Relaxed surfaces of Ti10GaSb6 (P-31m)

Miller indices refer to the conventional cell with roughly a = 8.1 Å, c = 5.5 Å. A slab's termination, or an adsorbate's site, needn't be the most stable one. Unless it was free, the lattice is the bulk crystal's, which may come from another functional.

A (11-20) slab (3 Ga, 18 Sb and 30 Ti atoms), relaxed in r2SCAN:
51
Lattice="5.5005 0 0 0 14.0145 0 0 0 27.0233" pbc="T T F"
Sb 3.928 2.739 7.842
Sb 3.928 11.276 7.842
Ti 1.23 2.277 8.454
Ti 1.23 11.737 8.454
Sb 3.998 7.007 8.569
Ti 2.945 0 8.7
Ga 0.154 0 9.108
Ti 5.403 4.624 9.538
Ti 5.403 9.391 9.538
Ti 2.671 4.657 9.574
Ti 2.671 9.358 9.574
Sb 1.24 7.007 10.181
Ti 4.095 1.761 10.54
Ti 4.095 12.254 10.54
Sb 1.357 2.725 11.088
Sb 1.357 11.29 11.088
Ti 1.537 0 11.412
Ti 3.912 7.007 11.479
Sb 4.117 4.305 11.993
Sb 4.117 9.71 11.993
Ti 1.418 5.241 12.39
Ti 1.418 8.773 12.39
Sb 4.156 0 12.66
Ti 2.75 2.32 13.512
Ti 0 2.353 13.512
Ga 0 7.007 13.512
Ti 0 11.662 13.512
Ti 2.75 11.695 13.512
Sb 1.345 0 14.363
Ti 4.082 5.241 14.633
Ti 4.082 8.773 14.633
Sb 1.384 4.305 15.03
Sb 1.384 9.71 15.03
Ti 1.588 7.007 15.544
Ti 3.964 0 15.611
Sb 4.144 2.725 15.935
Sb 4.144 11.29 15.935
Ti 1.406 1.761 16.483
Ti 1.406 12.254 16.483
Sb 4.26 7.007 16.842
Ti 2.829 4.657 17.449
Ti 2.829 9.358 17.449
Ti 0.098 4.624 17.485
Ti 0.098 9.391 17.485
Ga 5.346 0 17.915
Ti 2.555 0 18.323
Sb 1.503 7.007 18.454
Ti 4.271 2.277 18.569
Ti 4.271 11.737 18.569
Sb 1.572 2.739 19.182
Sb 1.572 11.276 19.182

A (11-20) slab with Cl added as an adsorbate (1 Cl, 6 Ga, 36 Sb and 60 Ti atoms), relaxed in r2SCAN with the first 56 atoms held:
103
Lattice="11.0011 0 0 0 14.0145 0 0 0 27.0233" pbc="T T F"
Sb 3.928 2.739 6.592
Sb 9.429 2.739 6.592
Sb 3.928 11.276 6.592
Sb 9.429 11.276 6.592
Ti 1.23 2.277 7.204
Ti 6.73 2.277 7.204
Ti 1.23 11.737 7.204
Ti 6.73 11.737 7.204
Sb 3.998 7.007 7.319
Sb 9.498 7.007 7.319
Ti 2.945 0 7.45
Ti 8.446 0 7.45
Ga 0.154 0 7.858
Ga 5.655 0 7.858
Ti 5.403 4.624 8.288
Ti 10.903 4.624 8.288
Ti 2.671 4.657 8.324
Ti 8.172 4.657 8.324
Ti 2.671 9.358 8.324
Ti 5.403 9.391 8.288
Ti 8.172 9.358 8.324
Ti 10.903 9.391 8.288
Sb 1.24 7.007 8.931
Sb 6.741 7.007 8.931
Ti 4.095 1.761 9.29
Ti 9.595 1.761 9.29
Ti 4.095 12.254 9.29
Ti 9.595 12.254 9.29
Sb 1.357 2.725 9.838
Sb 6.857 2.725 9.838
Sb 1.357 11.29 9.838
Sb 6.857 11.29 9.838
Ti 1.537 0 10.162
Ti 7.037 0 10.162
Ti 3.912 7.007 10.229
Ti 9.413 7.007 10.229
Sb 4.117 4.305 10.743
Sb 9.617 4.305 10.743
Sb 4.117 9.71 10.743
Sb 9.617 9.71 10.743
Ti 1.418 5.241 11.14
Ti 6.919 5.241 11.14
Ti 1.418 8.773 11.14
Ti 6.919 8.773 11.14
Sb 4.156 0 11.41
Sb 9.657 0 11.41
Ti 2.75 2.32 12.262
Ti 8.251 2.32 12.262
Ti 0 2.353 12.262
Ti 5.501 2.353 12.262
Ga 0 7.007 12.262
Ga 5.501 7.007 12.262
Ti 0 11.662 12.262
Ti 2.75 11.695 12.262
Ti 5.501 11.662 12.262
Ti 8.251 11.695 12.262
Sb 1.344 0.006 13.101
Sb 6.844 0.002 13.111
Ti 4.079 5.234 13.367
Ti 9.591 5.238 13.39
Ti 4.086 8.789 13.372
Ti 9.568 8.759 13.37
Sb 1.381 4.305 13.78
Sb 6.884 4.304 13.781
Sb 1.396 9.709 13.797
Sb 6.878 9.712 13.796
Ti 1.575 7.01 14.305
Ti 7.063 7.017 14.307
Ti 3.963 0.009 14.354
Ti 9.464 13.989 14.37
Sb 4.14 2.732 14.684
Sb 9.642 2.707 14.69
Sb 4.138 11.295 14.709
Sb 9.64 11.258 14.664
Ti 6.885 1.75 15.249
Ti 1.41 1.761 15.234
Ti 1.396 12.272 15.198
Ti 6.918 12.257 15.222
Sb 4.254 6.991 15.538
Sb 9.751 7.015 15.585
Ti 0.099 4.618 16.231
Ti 5.603 4.637 16.24
Ti 2.83 4.667 16.198
Ti 8.338 4.652 16.186
Ti 8.301 9.363 16.237
Ti 2.835 9.348 16.271
Ti 0.109 9.389 16.251
Ti 5.571 9.386 16.277
Ga 10.852 0.036 16.656
Ga 5.329 13.954 16.685
Ti 2.565 0.006 17.081
Ti 8.069 0.055 17.066
Sb 1.445 6.988 17.209
Sb 7.044 6.996 17.208
Ti 4.301 2.265 17.304
Ti 9.802 2.316 17.339
Ti 9.718 11.803 17.254
Ti 4.229 11.644 17.395
Sb 1.608 2.743 17.936
Sb 7.088 2.759 17.936
Sb 1.436 11.374 17.884
Sb 7.105 11.367 17.926
Cl 4.233 9.35 18.352

A (11-20) slab with Cl added as an adsorbate (1 Cl, 6 Ga, 36 Sb and 60 Ti atoms), relaxed in r2SCAN with the first 56 atoms held:
103
Lattice="11.0011 0 0 0 14.0145 0 0 0 27.0233" pbc="T T F"
Sb 3.928 2.739 6.592
Sb 9.429 2.739 6.592
Sb 3.928 11.276 6.592
Sb 9.429 11.276 6.592
Ti 1.23 2.277 7.204
Ti 6.73 2.277 7.204
Ti 1.23 11.737 7.204
Ti 6.73 11.737 7.204
Sb 3.998 7.007 7.319
Sb 9.498 7.007 7.319
Ti 2.945 0 7.45
Ti 8.446 0 7.45
Ga 0.154 0 7.858
Ga 5.655 0 7.858
Ti 5.403 4.624 8.288
Ti 10.903 4.624 8.288
Ti 2.671 4.657 8.324
Ti 8.172 4.657 8.324
Ti 2.671 9.358 8.324
Ti 5.403 9.391 8.288
Ti 8.172 9.358 8.324
Ti 10.903 9.391 8.288
Sb 1.24 7.007 8.931
Sb 6.741 7.007 8.931
Ti 4.095 1.761 9.29
Ti 9.595 1.761 9.29
Ti 4.095 12.254 9.29
Ti 9.595 12.254 9.29
Sb 1.357 2.725 9.838
Sb 6.857 2.725 9.838
Sb 1.357 11.29 9.838
Sb 6.857 11.29 9.838
Ti 1.537 0 10.162
Ti 7.037 0 10.162
Ti 3.912 7.007 10.229
Ti 9.413 7.007 10.229
Sb 4.117 4.305 10.743
Sb 9.617 4.305 10.743
Sb 4.117 9.71 10.743
Sb 9.617 9.71 10.743
Ti 1.418 5.241 11.14
Ti 6.919 5.241 11.14
Ti 1.418 8.773 11.14
Ti 6.919 8.773 11.14
Sb 4.156 0 11.41
Sb 9.657 0 11.41
Ti 2.75 2.32 12.262
Ti 8.251 2.32 12.262
Ti 0 2.353 12.262
Ti 5.501 2.353 12.262
Ga 0 7.007 12.262
Ga 5.501 7.007 12.262
Ti 0 11.662 12.262
Ti 2.75 11.695 12.262
Ti 5.501 11.662 12.262
Ti 8.251 11.695 12.262
Sb 1.344 0 13.094
Sb 6.834 0 13.113
Ti 9.584 5.242 13.404
Ti 4.08 5.255 13.387
Ti 4.08 8.759 13.387
Ti 9.584 8.773 13.404
Sb 1.379 4.319 13.778
Sb 6.89 4.308 13.777
Sb 1.379 9.695 13.778
Sb 6.89 9.707 13.777
Ti 3.972 0 14.325
Ti 1.577 7.007 14.302
Ti 7.096 7.007 14.284
Ti 9.413 0 14.36
Sb 4.147 2.735 14.673
Sb 9.655 2.714 14.72
Sb 4.147 11.279 14.673
Sb 9.655 11.3 14.72
Ti 1.445 1.799 15.178
Ti 6.903 1.772 15.226
Ti 1.445 12.216 15.178
Ti 6.903 12.243 15.226
Sb 4.247 7.007 15.615
Sb 9.761 7.007 15.631
Ti 2.811 4.642 16.21
Ti 5.602 4.622 16.226
Ti 8.328 4.638 16.208
Ti 2.811 9.373 16.21
Ti 5.602 9.392 16.226
Ti 8.328 9.376 16.208
Ti 0.095 4.597 16.259
Ti 0.095 9.417 16.259
Ga 0.01 0 16.394
Ga 5.3 0 16.625
Ti 2.605 0 17.019
Ti 7.875 0 17.199
Sb 1.499 7.007 17.202
Sb 6.998 7.007 17.189
Ti 4.256 2.275 17.303
Ti 4.256 11.739 17.303
Ti 9.721 2.052 17.359
Ti 9.721 11.963 17.359
Sb 1.549 2.697 17.91
Sb 7.039 2.795 17.91
Sb 7.039 11.22 17.91
Sb 1.549 11.318 17.91
Cl 9.454 0 19.074

A (11-20) slab with OH added as an adsorbate (6 Ga, 1 H, 1 O, 36 Sb and 60 Ti atoms), relaxed in r2SCAN with the first 56 atoms held:
104
Lattice="11.0011 0 0 0 14.0145 0 0 0 27.0233" pbc="T T F"
Sb 3.928 2.739 6.592
Sb 9.429 2.739 6.592
Sb 3.928 11.276 6.592
Sb 9.429 11.276 6.592
Ti 1.23 2.277 7.204
Ti 6.73 2.277 7.204
Ti 1.23 11.737 7.204
Ti 6.73 11.737 7.204
Sb 3.998 7.007 7.319
Sb 9.498 7.007 7.319
Ti 2.945 0 7.45
Ti 8.446 0 7.45
Ga 0.154 0 7.858
Ga 5.655 0 7.858
Ti 5.403 4.624 8.288
Ti 10.903 4.624 8.288
Ti 2.671 4.657 8.324
Ti 8.172 4.657 8.324
Ti 2.671 9.358 8.324
Ti 5.403 9.391 8.288
Ti 8.172 9.358 8.324
Ti 10.903 9.391 8.288
Sb 1.24 7.007 8.931
Sb 6.741 7.007 8.931
Ti 4.095 1.761 9.29
Ti 9.595 1.761 9.29
Ti 4.095 12.254 9.29
Ti 9.595 12.254 9.29
Sb 1.357 2.725 9.838
Sb 6.857 2.725 9.838
Sb 1.357 11.29 9.838
Sb 6.857 11.29 9.838
Ti 1.537 0 10.162
Ti 7.037 0 10.162
Ti 3.912 7.007 10.229
Ti 9.413 7.007 10.229
Sb 4.117 4.305 10.743
Sb 9.617 4.305 10.743
Sb 4.117 9.71 10.743
Sb 9.617 9.71 10.743
Ti 1.418 5.241 11.14
Ti 6.919 5.241 11.14
Ti 1.418 8.773 11.14
Ti 6.919 8.773 11.14
Sb 4.156 0 11.41
Sb 9.657 0 11.41
Ti 2.75 2.32 12.262
Ti 8.251 2.32 12.262
Ti 0 2.353 12.262
Ti 5.501 2.353 12.262
Ga 0 7.007 12.262
Ga 5.501 7.007 12.262
Ti 0 11.662 12.262
Ti 2.75 11.695 12.262
Ti 5.501 11.662 12.262
Ti 8.251 11.695 12.262
Sb 1.344 0.004 13.114
Sb 6.845 -0.001 13.119
Ti 4.078 5.229 13.359
Ti 9.586 5.236 13.382
Ti 4.085 8.791 13.367
Ti 9.569 8.762 13.368
Sb 1.381 4.304 13.781
Sb 6.884 4.302 13.781
Sb 1.389 9.708 13.797
Sb 6.887 9.713 13.787
Ti 1.546 7.006 14.318
Ti 7.09 7.016 14.293
Ti 3.967 0.009 14.359
Ti 9.464 13.991 14.37
Sb 4.138 2.734 14.686
Sb 9.64 2.716 14.693
Sb 4.138 11.299 14.686
Sb 9.638 11.256 14.677
Ti 1.405 1.77 15.243
Ti 6.889 1.756 15.25
Ti 6.903 12.246 15.243
Ti 1.406 12.262 15.226
Sb 4.249 6.989 15.513
Sb 9.754 7.016 15.576
Ti 0.1 4.638 16.234
Ti 5.602 4.639 16.238
Ti 2.826 4.671 16.202
Ti 8.336 4.667 16.19
Ti 8.292 9.347 16.24
Ti 2.834 9.36 16.242
Ti 5.578 9.374 16.226
Ti 0.11 9.376 16.26
Ga 10.844 0.037 16.661
Ga 5.337 13.972 16.688
Ti 2.554 0.033 17.07
Ti 8.075 0.056 17.068
Sb 1.506 7.006 17.235
Sb 6.985 7.003 17.217
Ti 4.295 2.272 17.309
Ti 9.803 2.325 17.341
Ti 9.721 11.797 17.276
Ti 4.203 11.693 17.352
O 4.239 9.623 17.771
Sb 1.603 2.76 17.945
Sb 7.088 2.761 17.937
Sb 1.431 11.366 17.922
Sb 7.099 11.352 17.949
H 4.229 9.212 18.641

A (11-20) slab with OH added as an adsorbate (6 Ga, 1 H, 1 O, 36 Sb and 60 Ti atoms), relaxed in r2SCAN with the first 56 atoms held:
104
Lattice="11.0011 0 0 0 14.0145 0 0 0 27.0233" pbc="T T F"
Sb 3.928 2.739 6.592
Sb 9.429 2.739 6.592
Sb 3.928 11.276 6.592
Sb 9.429 11.276 6.592
Ti 1.23 2.277 7.204
Ti 6.73 2.277 7.204
Ti 1.23 11.737 7.204
Ti 6.73 11.737 7.204
Sb 3.998 7.007 7.319
Sb 9.498 7.007 7.319
Ti 2.945 0 7.45
Ti 8.446 0 7.45
Ga 0.154 0 7.858
Ga 5.655 0 7.858
Ti 5.403 4.624 8.288
Ti 10.903 4.624 8.288
Ti 2.671 4.657 8.324
Ti 8.172 4.657 8.324
Ti 2.671 9.358 8.324
Ti 5.403 9.391 8.288
Ti 8.172 9.358 8.324
Ti 10.903 9.391 8.288
Sb 1.24 7.007 8.931
Sb 6.741 7.007 8.931
Ti 4.095 1.761 9.29
Ti 9.595 1.761 9.29
Ti 4.095 12.254 9.29
Ti 9.595 12.254 9.29
Sb 1.357 2.725 9.838
Sb 6.857 2.725 9.838
Sb 1.357 11.29 9.838
Sb 6.857 11.29 9.838
Ti 1.537 0 10.162
Ti 7.037 0 10.162
Ti 3.912 7.007 10.229
Ti 9.413 7.007 10.229
Sb 4.117 4.305 10.743
Sb 9.617 4.305 10.743
Sb 4.117 9.71 10.743
Sb 9.617 9.71 10.743
Ti 1.418 5.241 11.14
Ti 6.919 5.241 11.14
Ti 1.418 8.773 11.14
Ti 6.919 8.773 11.14
Sb 4.156 0 11.41
Sb 9.657 0 11.41
Ti 2.75 2.32 12.262
Ti 8.251 2.32 12.262
Ti 0 2.353 12.262
Ti 5.501 2.353 12.262
Ga 0 7.007 12.262
Ga 5.501 7.007 12.262
Ti 0 11.662 12.262
Ti 2.75 11.695 12.262
Ti 5.501 11.662 12.262
Ti 8.251 11.695 12.262
Sb 1.339 0.006 13.137
Sb 6.85 14.012 13.112
Ti 4.08 5.235 13.391
Ti 9.576 5.25 13.38
Ti 4.075 8.765 13.383
Ti 9.581 8.779 13.377
Sb 1.391 4.299 13.773
Sb 6.879 4.307 13.784
Sb 1.38 9.714 13.777
Sb 6.882 9.705 13.777
Ti 3.956 0.001 14.35
Ti 1.576 7.011 14.292
Ti 7.059 7.009 14.306
Ti 9.49 0.008 14.39
Sb 4.145 2.723 14.711
Sb 9.63 2.736 14.67
Sb 4.15 11.288 14.673
Sb 9.651 11.293 14.684
Ti 6.903 1.756 15.223
Ti 6.926 12.233 15.223
Ti 1.425 1.741 15.287
Ti 1.421 12.26 15.257
Sb 4.243 6.999 15.604
Sb 9.727 7.019 15.583
Ti 2.788 4.65 16.219
Ti 5.581 4.624 16.245
Ti 0.055 4.658 16.165
Ti 8.287 4.653 16.223
Ti 0.097 9.39 16.232
Ti 2.828 9.351 16.176
Ti 5.595 9.389 16.236
Ti 8.323 9.368 16.196
Ga 5.379 13.974 16.564
Ga 10.871 0.007 16.721
Ti 8.061 13.986 17.074
Sb 1.482 7.012 17.199
Sb 6.987 7.015 17.211
Ti 9.675 2.262 17.283
Ti 4.283 11.697 17.302
Ti 9.779 11.72 17.322
Ti 4.171 2.178 17.359
Ti 2.61 13.926 17.45
Sb 6.994 2.71 17.923
Sb 1.361 2.907 17.903
Sb 7.078 11.274 17.943
Sb 1.584 11.232 17.95
O 3.539 0.953 18.889
H 4.262 0.498 19.337

A (0001) slab (2 Ga, 12 Sb and 20 Ti atoms), relaxed in r2SCAN:
34
Lattice="8.0913 0 0 -4.0456 7.0073 0 0 0 25.7011" pbc="T T F"
Ti 4.046 2.336 7.605
Sb -1.477 2.742 8.383
Sb 2.41 4.357 8.383
Sb -0.933 6.916 8.383
Ti 5.873 0.058 8.9
Ti 1.159 1.892 8.9
Ti 5.104 5.057 8.9
Ti 0 4.672 9.985
Ga 0 0 10.087
Ti 4.046 2.336 10.097
Sb 1.556 2.749 11.469
Sb -2.443 4.286 11.469
Sb 0.887 6.98 11.469
Ti 2.112 0.013 11.56
Ti 7.024 1.822 11.56
Ti 3.001 5.172 11.56
Ti 4.046 2.336 12.837
Ti 0 4.672 12.864
Ti 1.044 1.835 14.141
Ti -2.978 5.185 14.141
Ti 1.934 6.994 14.141
Sb 3.158 0.027 14.232
Sb 6.489 2.722 14.232
Sb 2.49 4.258 14.232
Ga 0 0 15.614
Ti 0 4.672 15.604
Ti 4.046 2.336 15.716
Ti -1.059 1.95 16.801
Ti 2.886 5.115 16.801
Ti -1.828 6.949 16.801
Sb 4.978 0.091 17.318
Sb 1.636 2.65 17.318
Sb 5.523 4.266 17.318
Ti 0 4.672 18.096

A (10-10) slab (2 Ga, 12 Sb and 20 Ti atoms), relaxed in r2SCAN:
34
Lattice="5.5005 0 0 0 8.0913 0 0 0 27.1103" pbc="T T F"
Sb 1.378 2.39 7.203
Sb 4.122 5.701 7.203
Ti 0 0 7.877
Ti 2.75 0 7.874
Ti 4.096 2.962 8.159
Ti 1.405 5.129 8.159
Ti 1.441 1.905 10.037
Ga 0 4.046 10.001
Ti 4.059 6.186 10.037
Sb 4.143 0.97 10.087
Sb 1.357 7.121 10.087
Ti 4.057 3.022 11.894
Ti 1.443 5.069 11.894
Ti 0 0 12.407
Ti 2.75 0 12.399
Sb 1.365 2.47 12.752
Sb 4.136 5.622 12.752
Sb 4.136 1.576 14.358
Sb 1.365 6.515 14.358
Ti 0 4.046 14.703
Ti 2.75 4.046 14.711
Ti 1.443 1.024 15.216
Ti 4.057 7.067 15.216
Sb 1.357 3.075 17.023
Sb 4.143 5.016 17.023
Ga 0 0 17.11
Ti 4.059 2.14 17.074
Ti 1.441 5.951 17.074
Ti 1.405 1.083 18.951
Ti 4.096 7.008 18.951
Ti 0 4.046 19.233
Ti 2.75 4.046 19.236
Sb 4.122 1.655 19.907
Sb 1.378 6.436 19.907

A (21-30) slab (4 Ga, 24 Sb and 40 Ti atoms), relaxed in r2SCAN:
68
Lattice="5.5005 0 0 0 21.4075 0 0 0 26.8013" pbc="T T F"
Sb 3.968 4.1 7.369
Ti 1.269 3.684 8.08
Sb 3.921 19.993 8.302
Ti 2.955 1.476 8.657
Ti 2.717 6.225 8.838
Ti 5.461 6.163 8.792
Ti 1.219 20.569 8.814
Sb 1.324 8.627 8.878
Ga 0.168 1.534 9.057
Sb 4.021 15.856 9.843
Ti 4.059 8.747 9.988
Sb 4.081 11.569 10.019
Ti 4.128 3.538 10.183
Ti 2.665 18.389 10.329
Ti 5.406 18.401 10.286
Sb 1.395 4.542 10.608
Ti 1.369 10.839 10.64
Ti 4.086 0.041 10.773
Sb 4.153 6.293 11.226
Ti 5.463 13.671 11.238
Ti 1.546 1.894 11.334
Ti 2.736 13.683 11.264
Sb 1.287 16.139 11.328
Ti 1.442 7.253 11.426
Sb 1.34 20.555 11.475
Ga 5.49 9.238 12.073
Sb 4.158 2.15 12.559
Sb 4.101 19.171 12.632
Ti 3.961 16.429 12.67
Ti 4.033 11.147 12.933
Ti 0.018 4.615 13.031
Ti 2.768 4.582 13.045
Sb 1.34 12.087 13.089
Ti 1.399 18.268 13.181
Ti 4.102 7.727 13.62
Sb 4.16 13.908 13.713
Ti 2.733 0.005 13.756
Ti 5.483 21.38 13.77
Ti 1.468 14.848 13.868
Ti 1.539 9.566 14.131
Sb 1.342 2.437 14.242
Sb 1.399 6.824 14.17
Ga 0.011 16.757 14.728
Sb 4.16 5.44 15.326
Ti 4.059 18.742 15.376
Ti 3.955 2.693 15.467
Sb 4.213 9.856 15.473
Ti 2.765 12.312 15.538
Ti 0.037 12.324 15.563
Sb 1.348 19.702 15.575
Ti 1.415 4.547 16.028
Sb 4.105 0.046 16.193
Ti 4.131 15.156 16.161
Ti 0.094 7.594 16.515
Ti 2.835 7.606 16.472
Ti 1.373 1.049 16.618
Sb 1.419 14.426 16.783
Ti 1.442 17.248 16.814
Sb 1.48 10.138 16.959
Ga 5.333 3.053 17.744
Sb 4.177 17.368 17.923
Ti 4.281 5.426 17.987
Ti 0.039 19.832 18.009
Ti 2.784 19.77 17.964
Ti 2.545 3.111 18.144
Sb 1.58 6.001 18.5
Ti 4.231 0.904 18.721
Sb 1.532 0.488 19.432

A (2-1-12) slab (5 Ga, 30 Sb and 50 Ti atoms), relaxed in r2SCAN with the first 23 atoms held:
85
Lattice="9.7839 0 0 0 14.0145 0 0 0 25.0495" pbc="T T F"
Ti 1.436 5.175 10.854
Sb 6.184 7.007 10.876
Ti 1.436 8.84 10.854
Sb 9.531 0 11.899
Ti 4.495 1.833 11.921
Ti 4.495 12.182 11.921
Sb 9.007 4.306 12.255
Sb 9.007 9.709 12.255
Ti 3.775 7.007 12.411
Ga 6.185 0 12.525
Ti 1.293 2.336 12.525
Ti 6.185 4.672 12.525
Ti 6.185 9.343 12.525
Ti 1.293 11.679 12.525
Ti 8.595 7.007 12.638
Sb 3.362 4.306 12.794
Sb 3.362 9.709 12.794
Ti 7.874 1.833 13.128
Ti 7.874 12.182 13.128
Sb 2.838 0 13.151
Ti 1.15 5.175 14.196
Sb 6.186 7.007 14.173
Ti 1.15 8.84 14.196
Sb 6.227 0 7.309
Ga 3.408 0 7.361
Sb 5.779 4.354 7.515
Sb 5.779 9.661 7.515
Ti 1.593 1.743 7.795
Sb 0.205 4.245 7.841
Sb 0.205 9.77 7.841
Ti 1.593 12.272 7.795
Ti 7.84 2.369 8.052
Ti 3.042 4.571 8.118
Ti 3.042 9.444 8.118
Ti 7.84 11.645 8.052
Ti 0.706 7.007 8.165
Sb 9.374 0 8.345
Ti 5.596 7.007 8.254
Ti 4.723 1.954 8.686
Ti 4.723 12.06 8.686
Ti 7.832 5.14 9.528
Sb 3.096 7.007 9.49
Ti 7.832 8.874 9.528
Ti 2.095 0 10.131
Ti 7.12 0 10.117
Sb 2.569 2.734 10.111
Sb 2.569 11.281 10.111
Ti 9.508 2.312 10.194
Ti 4.646 4.702 10.242
Ti 4.646 9.312 10.242
Ti 9.508 11.703 10.194
Ga 9.46 7.007 10.31
Sb 6.712 2.718 10.547
Sb 6.712 11.297 10.547
Sb 5.658 2.718 14.502
Sb 5.658 11.297 14.502
Ga 2.909 7.007 14.739
Ti 7.724 4.702 14.807
Ti 7.724 9.312 14.807
Ti 0.49 0 14.919
Ti 5.25 0 14.932
Ti 2.862 2.312 14.855
Sb 0.017 2.734 14.939
Sb 0.017 11.281 14.939
Ti 2.862 11.703 14.855
Ti 4.538 5.14 15.521
Ti 4.538 8.874 15.521
Sb 9.273 7.007 15.559
Ti 7.646 1.954 16.363
Ti 7.646 12.06 16.363
Sb 2.995 0 16.704
Ti 6.774 7.007 16.795
Ti 9.328 4.571 16.932
Ti 1.879 7.007 16.885
Ti 9.328 9.444 16.932
Ti 4.53 2.369 16.998
Ti 4.53 11.645 16.998
Sb 2.381 4.245 17.208
Sb 2.381 9.77 17.208
Ti 0.993 1.743 17.255
Ti 0.993 12.272 17.255
Sb 6.591 4.354 17.534
Sb 6.591 9.661 17.534
Sb 6.142 0 17.74
Ga 8.962 0 17.688
